Relaxed structures: Pcca BiGaO3(100) on Ia-3 Sc2O3(100)

2 cells of BiGaO3(100) on 1 of Sc2O3(100), with [010] along [001]; the film is strained by −0.4% and −4.3% in the plane and +2.6% along its normal. The learned potential PET-MAD placed the film on the substrate, for up to three pairs of terminations. DFT then relaxed up to 6 Å on each side of the interface, with the rest of the substrate held and the rest of the film rigid, and the same atoms of each slab alone.

The interface (28 Bi, 28 Ga, 180 O and 64 Sc atoms), relaxed in r2SCAN+rVV10:
300
Lattice="9.8413 0 0 0 9.8413 0 0 0 56" pbc="T T F"
O 8.388 6.138 7.565
Sc 9.37 7.322 8.728
Sc 4.569 7.184 8.755
Sc 7.641 4.934 8.943
Sc 2.415 0.118 9.084
O 1.343 8.156 9.277
O 6.145 6.564 9.547
O 3.66 1.528 9.571
O 8.879 3.501 9.633
O 3.496 5.941 9.666
O 8.446 8.693 9.727
O 6.584 0.968 9.762
O 3.908 8.7 9.78
O 6.215 3.91 10.025
O 1.175 1.056 10.182
O 8.749 6.106 10.222
Sc 7.415 2.397 10.737
Sc 5.095 0.454 10.776
Sc 5.031 5.153 10.968
Sc 2.434 7.289 10.957
Sc 7.355 7.495 11.029
Sc 9.763 9.535 11.017
Sc 2.573 2.319 11.066
Sc 9.694 4.529 11.126
O 8.801 1.177 11.941
O 3.891 3.724 11.909
O 1.097 6.072 11.879
O 5.934 8.697 11.909
O 1.197 3.401 12.237
O 1.532 8.728 12.187
O 3.427 1.044 12.277
O 6.106 1.559 12.338
O 8.313 3.835 12.323
O 6.449 6.015 12.26
O 3.746 6.428 12.331
O 8.649 8.365 12.421
Sc 7.33 0.061 13.072
Sc 2.495 4.914 13.058
Sc 4.619 2.433 13.422
Sc 9.478 2.442 13.425
Sc 0.35 7.385 13.422
Sc 5.262 7.389 13.404
Sc 7.369 4.925 13.782
Sc 2.473 9.826 13.759
O 1.17 1.522 14.475
O 6.091 3.399 14.475
O 8.671 6.442 14.475
O 3.75 8.32 14.475
O 8.32 1.066 14.58
O 3.399 3.855 14.58
O 1.522 5.987 14.58
O 6.442 8.775 14.58
O 3.855 1.17 14.931
O 8.775 3.75 14.931
O 5.987 6.091 14.931
O 1.066 8.671 14.931
Sc 0 0.351 15.87
Sc 2.46 2.46 15.87
Sc 7.381 2.46 15.87
Sc 4.921 4.57 15.87
Sc 0 5.272 15.87
Sc 2.46 7.381 15.87
Sc 7.381 7.381 15.87
Sc 4.921 9.49 15.87
O 5.987 1.17 16.808
O 1.066 3.75 16.808
O 3.855 6.091 16.808
O 8.775 8.671 16.808
O 1.522 1.066 17.16
O 6.442 3.855 17.16
O 8.32 5.987 17.16
O 3.399 8.775 17.16
O 8.671 1.522 17.264
O 3.75 3.399 17.264
O 1.17 6.442 17.264
O 6.091 8.32 17.264
Sc 7.381 0 17.979
Sc 2.46 4.921 17.979
Sc 0.351 2.46 18.33
Sc 5.272 2.46 18.33
Sc 4.57 7.381 18.33
Sc 9.49 7.381 18.33
Sc 2.46 0 18.681
Sc 7.381 4.921 18.681
O 3.75 1.522 19.396
O 8.671 3.399 19.396
O 6.091 6.442 19.396
O 1.17 8.32 19.396
O 6.442 1.066 19.5
O 1.522 3.855 19.5
O 3.399 5.987 19.5
O 8.32 8.775 19.5
O 1.066 1.17 19.852
O 5.987 3.75 19.852
O 8.775 6.091 19.852
O 3.855 8.671 19.852
Sc 4.921 0.351 20.79
Sc 2.46 2.46 20.79
Sc 7.381 2.46 20.79
Sc 0 4.57 20.79
Sc 4.921 5.272 20.79
Sc 2.46 7.381 20.79
Sc 7.381 7.381 20.79
Sc 0 9.49 20.79
O 8.775 1.17 21.729
O 3.855 3.75 21.729
O 1.066 6.091 21.729
O 5.987 8.671 21.729
O 3.399 1.066 22.08
O 8.32 3.855 22.08
O 6.442 5.987 22.08
O 1.522 8.775 22.08
O 6.091 1.522 22.185
O 1.17 3.399 22.185
O 3.75 6.442 22.185
O 8.671 8.32 22.185
Sc 7.377 0.024 22.888
Sc 2.486 4.907 22.877
Sc 9.5 2.442 23.234
Sc 5.239 7.383 23.246
Sc 4.589 2.472 23.261
Sc 0.349 7.391 23.252
Sc 7.377 4.935 23.615
Sc 2.464 9.828 23.59
O 1.181 1.491 24.243
O 6.106 3.446 24.296
O 3.721 8.291 24.348
O 8.323 1.073 24.406
O 3.424 3.873 24.425
O 1.571 5.993 24.373
O 6.405 8.8 24.387
O 8.681 6.438 24.477
O 3.876 1.152 24.731
O 8.799 3.759 24.725
O 5.973 6.13 24.78
O 1.043 8.647 24.75
Sc 0.182 5.211 25.568
Sc 7.306 7.561 25.649
Sc 9.836 0.309 25.702
Sc 2.487 2.4 25.655
Sc 7.451 2.513 25.685
Sc 4.842 9.45 25.737
Sc 4.927 4.628 25.753
Sc 2.378 7.413 25.815
O 6.026 1.17 26.525
O 1.095 3.68 26.562
O 8.642 8.746 26.598
O 1.552 1.005 26.845
O 3.792 6.064 26.807
O 6.442 3.843 26.952
O 1.025 6.329 27.013
O 3.366 8.753 27.01
O 8.693 1.609 27.141
O 3.761 3.305 27.119
O 6.074 8.337 27.072
Sc 7.356 0.021 27.754
Sc 2.315 4.88 27.779
Sc 5.411 2.484 27.897
Sc 0.63 2.166 28.051
Bi 4.233 7.606 28.552
O 6.186 1.214 29.225
O 1.745 3.515 29.218
Bi 9.147 7.329 29.23
O 2.858 6.003 29.427
O 7.649 5.943 29.53
O 7.814 8.979 29.584
O 0.402 1.185 29.813
O 2.443 8.611 29.889
Bi 3.528 3.566 30.51
Ga 1.802 0.338 30.657
Ga 6.888 0.343 30.677
Bi 9.189 3.032 30.769
Ga 2.097 6.987 30.791
O 3.139 1.546 31.112
O 0.281 6.727 31.061
Ga 6.835 5.833 31.152
O 5.054 5.811 31.276
O 7.962 1.547 31.554
O 7.613 4.33 32.022
O 2.36 4.418 31.984
O 5.958 9.48 32.056
O 1.256 9.704 32.343
O 5.233 2.718 32.428
O 7.591 7.119 32.36
O 2.79 7.199 32.477
O 0.314 2.595 32.555
Bi 4.219 1.006 33.115
Bi 9.203 5.948 33.246
Ga 6.685 3.329 33.349
Bi 4.192 5.687 33.313
Ga 6.562 8.303 33.345
Bi 9.114 0.758 33.392
Ga 1.711 3.415 33.417
Ga 1.818 8.38 33.471
O 5.173 7.436 34.099
O 0.24 7.675 34.09
O 2.986 2.455 34.245
O 7.941 2.387 34.281
O 0.982 4.506 34.705
O 6.011 4.461 34.678
O 7.33 9.269 34.735
O 2.522 9.261 34.886
O 0.408 1.449 35.234
O 5.328 1.449 35.234
O 3.06 6.371 35.232
O 7.981 6.371 35.232
Ga 1.736 0.547 36.105
Ga 6.656 0.547 36.105
Bi 4.197 3.073 36.104
Bi 9.117 3.073 36.104
Ga 1.737 5.466 36.108
Ga 6.658 5.466 36.108
Bi 4.195 7.993 36.108
Bi 9.116 7.993 36.108
O 3.067 1.443 36.976
O 7.988 1.443 36.976
O 0.4 6.361 36.973
O 5.321 6.361 36.973
O 2.417 4.424 37.499
O 7.338 4.424 37.499
O 1.057 9.343 37.493
O 5.978 9.343 37.493
O 0.405 2.479 38.012
O 5.326 2.479 38.012
O 3.058 7.39 38.008
O 7.979 7.39 38.008
Bi 4.195 0.851 38.881
Bi 9.116 0.851 38.881
Ga 1.734 3.377 38.885
Ga 6.655 3.377 38.885
Bi 4.193 5.772 38.886
Bi 9.114 5.772 38.886
Ga 1.737 8.297 38.883
Ga 6.657 8.297 38.883
O 0.397 7.409 39.749
O 5.318 7.409 39.749
O 3.066 2.479 39.754
O 7.987 2.479 39.754
O 1.056 4.422 40.274
O 5.977 4.422 40.274
O 2.416 9.345 40.27
O 7.337 9.345 40.27
O 0.408 1.449 40.79
O 5.328 1.449 40.79
O 3.06 6.371 40.788
O 7.981 6.371 40.788
Ga 1.736 0.547 41.66
Ga 6.656 0.547 41.66
Bi 4.197 3.073 41.659
Bi 9.117 3.073 41.659
Ga 1.737 5.466 41.664
Ga 6.658 5.466 41.664
Bi 4.195 7.993 41.663
Bi 9.116 7.993 41.663
O 3.067 1.443 42.532
O 7.988 1.443 42.532
O 0.4 6.361 42.529
O 5.321 6.361 42.529
O 1.01 9.235 42.916
O 5.931 9.235 42.916
O 2.478 4.466 43.033
O 7.399 4.466 43.033
O 0.391 2.54 43.587
O 5.312 2.54 43.587
O 3.279 7.597 43.716
O 8.2 7.597 43.716
Ga 1.713 3.475 44.404
Ga 6.634 3.475 44.404
Ga 1.773 8.398 44.366
Ga 6.693 8.398 44.366
Bi 4.173 0.885 44.51
Bi 9.094 0.885 44.51
Bi 4.243 5.849 44.506
Bi 9.164 5.849 44.506
O 3.065 2.619 45.304
O 7.985 2.619 45.304
O 0.798 7.197 45.341
O 5.719 7.197 45.341
O 2.228 9.763 45.492
O 7.149 9.763 45.492
O 1.127 4.549 45.783
O 6.047 4.549 45.783
O 0.162 1.549 46.515
O 5.083 1.549 46.515
Ga 1.584 6.106 46.68
Ga 6.505 6.106 46.68
O 3.364 6.541 46.654
O 8.285 6.541 46.654
Ga 1.473 0.384 47.121
Ga 6.394 0.384 47.121
Bi 3.711 2.886 47.324
Bi 8.632 2.886 47.324
O 0.783 8.743 47.88
O 5.703 8.743 47.88
O 2.594 1.388 48.137
O 7.515 1.388 48.137
O 0.784 5.984 48.304
O 5.704 5.984 48.304
Bi 4.256 7.425 48.434
Bi 9.176 7.425 48.434

The strained slab of Pcca BiGaO3(100) alone (28 Bi, 28 Ga and 84 O atoms), relaxed in r2SCAN+rVV10:
140
Lattice="9.8413 0 0 0 9.8413 0 0 0 33.6" pbc="T T F"
Bi 4.146 7.427 7.271
Bi 9.066 7.428 7.272
O 2.703 5.978 7.386
O 7.625 5.977 7.386
O 0.874 1.397 7.561
O 5.794 1.398 7.561
O 2.68 8.739 7.796
O 7.598 8.739 7.796
Bi 4.678 2.894 8.381
Bi 9.6 2.894 8.38
Ga 1.999 0.384 8.562
Ga 6.919 0.385 8.562
Ga 1.899 6.082 9.007
Ga 6.82 6.081 9.007
O 0.117 6.519 9.045
O 5.038 6.518 9.044
O 3.309 1.546 9.177
O 8.231 1.545 9.176
O 2.351 4.514 9.883
O 7.272 4.514 9.882
O 1.235 9.74 10.179
O 6.156 9.742 10.18
O 2.682 7.181 10.341
O 7.603 7.181 10.341
O 0.401 2.611 10.395
O 5.322 2.612 10.395
Bi 4.218 0.874 11.181
Bi 9.138 0.873 11.181
Bi 4.161 5.845 11.19
Bi 9.081 5.845 11.19
Ga 1.765 3.466 11.277
Ga 6.686 3.466 11.278
Ga 1.704 8.383 11.31
Ga 6.624 8.383 11.31
O 0.201 7.582 11.969
O 5.122 7.582 11.969
O 3.066 2.512 12.103
O 7.988 2.512 12.102
O 1.005 4.467 12.641
O 5.926 4.467 12.641
O 2.46 9.234 12.754
O 7.38 9.234 12.754
O 0.409 1.441 13.15
O 5.33 1.441 13.15
O 3.062 6.363 13.148
O 7.982 6.363 13.148
Ga 1.737 0.539 14.02
Ga 6.658 0.539 14.02
Bi 4.198 3.065 14.019
Bi 9.119 3.065 14.019
Ga 1.739 5.459 14.024
Ga 6.659 5.459 14.024
Bi 4.197 7.986 14.023
Bi 9.117 7.986 14.023
O 3.069 1.435 14.892
O 7.989 1.435 14.892
O 0.402 6.353 14.889
O 5.322 6.353 14.889
O 2.419 4.416 15.415
O 7.339 4.416 15.415
O 1.059 9.335 15.409
O 5.98 9.335 15.409
O 0.407 2.472 15.928
O 5.327 2.472 15.928
O 3.06 7.383 15.923
O 7.98 7.383 15.923
Bi 4.197 0.844 16.797
Bi 9.118 0.844 16.797
Ga 1.736 3.37 16.801
Ga 6.656 3.37 16.801
Bi 4.195 5.764 16.801
Bi 9.116 5.764 16.801
Ga 1.738 8.29 16.798
Ga 6.659 8.29 16.798
O 3.067 2.471 17.67
O 7.988 2.471 17.67
O 0.399 7.401 17.665
O 5.319 7.401 17.665
O 1.057 4.414 18.19
O 5.978 4.414 18.19
O 2.417 9.337 18.185
O 7.338 9.337 18.185
O 0.409 1.441 18.706
O 5.33 1.441 18.706
O 3.062 6.363 18.704
O 7.982 6.363 18.704
Ga 1.737 0.539 19.576
Ga 6.658 0.539 19.576
Bi 4.198 3.065 19.575
Bi 9.119 3.065 19.575
Ga 1.739 5.459 19.58
Ga 6.659 5.459 19.58
Bi 4.197 7.986 19.579
Bi 9.117 7.986 19.579
O 3.069 1.435 20.448
O 7.989 1.435 20.448
O 0.402 6.353 20.445
O 5.322 6.353 20.445
O 1.012 9.227 20.832
O 5.933 9.227 20.832
O 2.48 4.458 20.949
O 7.4 4.458 20.949
O 0.393 2.532 21.503
O 5.313 2.532 21.503
O 3.281 7.589 21.632
O 8.201 7.589 21.632
Ga 1.714 3.468 22.32
Ga 6.635 3.468 22.32
Ga 1.774 8.391 22.281
Ga 6.695 8.391 22.281
Bi 4.175 0.877 22.426
Bi 9.095 0.877 22.426
Bi 4.245 5.841 22.422
Bi 9.165 5.841 22.422
O 3.066 2.611 23.219
O 7.987 2.611 23.219
O 0.799 7.19 23.256
O 5.72 7.19 23.256
O 2.23 9.755 23.408
O 7.151 9.755 23.408
O 1.128 4.541 23.699
O 6.049 4.541 23.699
O 0.164 1.541 24.43
O 5.084 1.541 24.43
Ga 1.586 6.099 24.596
Ga 6.506 6.099 24.596
O 3.365 6.534 24.57
O 8.286 6.534 24.57
Ga 1.475 0.376 25.037
Ga 6.395 0.376 25.037
Bi 3.713 2.878 25.239
Bi 8.633 2.878 25.239
O 0.784 8.735 25.796
O 5.705 8.735 25.796
O 2.596 1.38 26.053
O 7.516 1.38 26.053
O 0.785 5.976 26.22
O 5.706 5.976 26.22
Bi 4.257 7.417 26.349
Bi 9.178 7.417 26.349

The interface (28 Bi, 28 Ga, 180 O and 64 Sc atoms), relaxed in r2SCAN+rVV10:
300
Lattice="9.8413 0 0 0 9.8413 0 0 0 56" pbc="T T F"
O 6.272 3.726 7.577
O 8.486 6.121 7.576
Sc 5.436 2.523 8.736
Sc 7.379 4.925 8.693
Sc 9.33 7.316 8.74
Sc 2.461 0.001 9.145
O 3.631 1.706 9.424
O 1.294 8.139 9.422
O 6.395 1.089 9.725
O 8.736 3.509 9.731
O 6.023 6.335 9.73
O 8.369 8.752 9.726
O 1.22 0.989 10.231
O 6.046 3.674 10.248
O 8.712 6.167 10.247
O 3.703 8.853 10.232
Sc 7.507 2.391 10.899
Sc 7.256 7.45 10.899
Sc 5.036 0.363 11.003
Sc 9.727 9.479 11.005
Sc 2.496 2.328 11.097
Sc 9.573 4.614 11.118
Sc 5.191 5.227 11.12
Sc 2.428 7.515 11.099
O 3.816 3.744 11.924
O 1.106 6.099 11.923
O 8.817 1.152 11.982
O 5.946 8.691 11.983
O 1.144 3.413 12.233
O 3.778 6.429 12.234
O 3.425 1.072 12.305
O 1.496 8.77 12.305
O 6.117 1.499 12.433
O 8.262 3.804 12.385
O 6.502 6.04 12.385
O 8.647 8.345 12.432
Sc 7.38 0 13.136
Sc 2.46 4.919 13.05
Sc 9.483 2.446 13.467
Sc 4.604 2.463 13.461
Sc 0.318 7.379 13.461
Sc 5.28 7.397 13.466
Sc 2.46 0 13.836
Sc 7.38 4.921 13.868
O 1.17 1.522 14.526
O 6.091 3.399 14.526
O 8.671 6.442 14.526
O 3.75 8.32 14.526
O 8.32 1.066 14.631
O 3.399 3.855 14.631
O 1.522 5.987 14.631
O 6.442 8.775 14.631
O 3.855 1.17 14.982
O 8.775 3.75 14.982
O 5.987 6.091 14.982
O 1.066 8.671 14.982
Sc 0 0.351 15.921
Sc 2.46 2.46 15.921
Sc 7.381 2.46 15.921
Sc 4.921 4.57 15.921
Sc 0 5.272 15.921
Sc 2.46 7.381 15.921
Sc 7.381 7.381 15.921
Sc 4.921 9.49 15.921
O 5.987 1.17 16.86
O 1.066 3.75 16.86
O 3.855 6.091 16.86
O 8.775 8.671 16.86
O 1.522 1.066 17.211
O 6.442 3.855 17.211
O 8.32 5.987 17.211
O 3.399 8.775 17.211
O 8.671 1.522 17.315
O 3.75 3.399 17.315
O 1.17 6.442 17.315
O 6.091 8.32 17.315
Sc 7.381 0 18.03
Sc 2.46 4.921 18.03
Sc 0.351 2.46 18.381
Sc 5.272 2.46 18.381
Sc 4.57 7.381 18.381
Sc 9.49 7.381 18.381
Sc 2.46 0 18.732
Sc 7.381 4.921 18.732
O 3.75 1.522 19.447
O 8.671 3.399 19.447
O 6.091 6.442 19.447
O 1.17 8.32 19.447
O 6.442 1.066 19.551
O 1.522 3.855 19.551
O 3.399 5.987 19.551
O 8.32 8.775 19.551
O 1.066 1.17 19.903
O 5.987 3.75 19.903
O 8.775 6.091 19.903
O 3.855 8.671 19.903
Sc 4.921 0.351 20.841
Sc 2.46 2.46 20.841
Sc 7.381 2.46 20.841
Sc 0 4.57 20.841
Sc 4.921 5.272 20.841
Sc 2.46 7.381 20.841
Sc 7.381 7.381 20.841
Sc 0 9.49 20.841
O 8.775 1.17 21.78
O 3.855 3.75 21.78
O 1.066 6.091 21.78
O 5.987 8.671 21.78
O 3.399 1.066 22.131
O 8.32 3.855 22.131
O 6.442 5.987 22.131
O 1.522 8.775 22.131
O 6.091 1.522 22.236
O 1.17 3.399 22.236
O 3.75 6.442 22.236
O 8.671 8.32 22.236
Sc 2.457 4.926 22.892
Sc 7.38 9.835 22.908
Sc 4.544 2.444 23.298
Sc 9.524 2.462 23.296
Sc 0.364 7.4 23.318
Sc 5.251 7.384 23.313
Sc 7.39 4.956 23.714
Sc 2.456 9.837 23.653
O 3.737 8.327 24.335
O 8.35 1.037 24.418
O 1.176 1.51 24.37
O 3.318 3.823 24.392
O 1.578 6.011 24.398
O 6.434 8.791 24.44
O 6.043 3.465 24.465
O 8.709 6.449 24.558
O 3.85 1.161 24.788
O 8.758 3.752 24.811
O 1.041 8.681 24.812
O 6.019 6.125 24.857
Sc 7.374 2.316 25.564
Sc 4.672 4.615 25.64
Sc 0.245 5.239 25.676
Sc 7.365 7.593 25.708
Sc 0.044 0.332 25.79
Sc 4.838 9.491 25.781
Sc 2.509 2.388 25.85
Sc 2.409 7.436 25.878
O 6.091 1.094 26.497
O 1.109 3.711 26.692
O 3.848 6.111 26.69
O 8.624 8.864 26.657
O 3.772 3.465 26.983
O 1.159 6.326 27.033
O 3.451 8.739 27.005
O 1.405 1.112 27.122
O 8.555 1.79 27.115
O 6.132 8.275 27.213
Sc 7.297 0.148 27.723
Sc 2.524 4.909 27.897
Sc 0.335 2.403 28.084
Sc 4.512 7.469 28.189
O 3.068 6.355 29.205
O 1.27 3.841 29.423
O 8.791 5.634 29.493
O 6.675 0.515 29.627
O 5.825 6.335 29.59
O 4.11 3.897 29.653
O 9.234 1.517 29.766
O 4.101 8.781 29.82
Bi 7.69 7.216 30.23
Bi 2.899 2.46 30.46
Bi 7.367 2.529 30.491
Ga 0.163 4.809 30.552
Ga 4.784 5.256 30.639
Bi 2.372 7.719 30.637
Ga 5.282 9.808 30.708
Ga 9.533 0.477 31.232
O 4.739 1.592 31.404
O 9.403 8.544 31.353
O 8.969 3.678 31.581
O 1.062 5.791 31.837
O 3.696 6.28 31.77
O 5.914 4.422 31.953
O 1.213 1.011 32.093
O 6.127 8.965 32.094
O 8.027 1.278 32.244
O 7.921 6.451 32.347
O 2.94 3.554 32.392
O 3.144 8.77 32.547
Ga 2.304 5.176 33.097
Ga 7.089 0.068 33.346
Ga 7.058 5.092 33.255
Bi 9.639 7.469 33.311
Ga 2.203 0.196 33.442
Bi 4.779 2.671 33.395
Bi 4.691 7.508 33.385
Bi 9.745 2.829 33.458
O 7.917 3.723 34.145
O 8.108 8.703 34.23
O 3.172 1.486 34.283
O 3.022 6.367 34.291
O 1.056 4.495 34.573
O 6.06 0.839 34.687
O 6.095 5.731 34.741
O 1.121 9.323 34.75
O 8.997 1.51 35.23
O 4.078 3.778 35.231
O 8.997 6.431 35.23
O 4.078 8.699 35.231
Ga 0.06 0.188 36.106
Ga 4.98 0.186 36.102
Bi 2.453 2.647 36.101
Bi 7.375 2.645 36.105
Ga 0.06 5.108 36.106
Ga 4.98 5.107 36.102
Bi 2.453 7.567 36.101
Bi 7.375 7.566 36.105
O 4.083 1.518 36.974
O 9.007 3.771 36.97
O 4.083 6.438 36.974
O 9.007 8.691 36.97
O 1.102 0.867 37.496
O 6.025 4.428 37.491
O 1.102 5.788 37.496
O 6.025 9.349 37.491
O 7.978 1.508 38.005
O 3.047 3.776 38.009
O 7.978 6.429 38.005
O 3.047 8.697 38.009
Ga 2.149 0.184 38.882
Ga 7.07 0.187 38.88
Bi 4.675 2.646 38.879
Bi 9.596 2.644 38.883
Ga 2.149 5.105 38.882
Ga 7.07 5.107 38.88
Bi 4.675 7.566 38.879
Bi 9.596 7.564 38.883
O 7.959 3.768 39.747
O 7.959 8.689 39.747
O 3.047 1.516 39.751
O 3.047 6.437 39.751
O 6.023 0.866 40.267
O 1.104 4.427 40.272
O 6.023 5.787 40.267
O 1.104 9.347 40.272
O 8.997 1.51 40.785
O 4.078 3.778 40.787
O 8.997 6.431 40.785
O 4.078 8.699 40.787
Ga 0.06 0.188 41.661
Ga 4.98 0.186 41.658
Bi 2.453 2.647 41.657
Bi 7.375 2.645 41.66
Ga 0.06 5.108 41.661
Ga 4.98 5.107 41.658
Bi 2.453 7.567 41.657
Bi 7.375 7.566 41.66
O 4.083 1.518 42.529
O 9.007 3.771 42.526
O 4.083 6.438 42.529
O 9.007 8.691 42.526
O 6.133 4.381 42.913
O 6.133 9.302 42.913
O 1.06 0.928 43.031
O 1.06 5.849 43.031
O 2.987 3.762 43.584
O 2.987 8.683 43.584
O 7.771 1.729 43.713
O 7.771 6.65 43.713
Ga 2.051 0.163 44.402
Ga 6.97 0.223 44.363
Ga 2.051 5.084 44.402
Ga 6.97 5.143 44.363
Bi 4.642 2.623 44.507
Bi 9.519 2.693 44.504
Bi 4.642 7.544 44.507
Bi 9.519 7.614 44.504
O 2.908 1.515 45.301
O 8.17 4.169 45.338
O 2.908 6.436 45.301
O 8.17 9.089 45.338
O 5.605 0.679 45.489
O 5.605 5.599 45.489
O 0.978 4.498 45.78
O 0.978 9.418 45.78
O 3.978 3.533 46.512
O 3.978 8.454 46.512
Ga 9.261 0.034 46.677
O 8.826 1.814 46.652
Ga 9.261 4.955 46.677
O 8.826 6.735 46.652
Ga 5.142 4.844 47.119
Ga 5.142 9.765 47.119
Bi 2.64 2.162 47.321
Bi 2.64 7.082 47.321
O 6.625 4.154 47.878
O 6.625 9.074 47.878
O 4.139 1.044 48.134
O 4.139 5.965 48.134
O 9.384 4.155 48.301
O 9.384 9.075 48.301
Bi 7.943 2.706 48.431
Bi 7.943 7.627 48.431
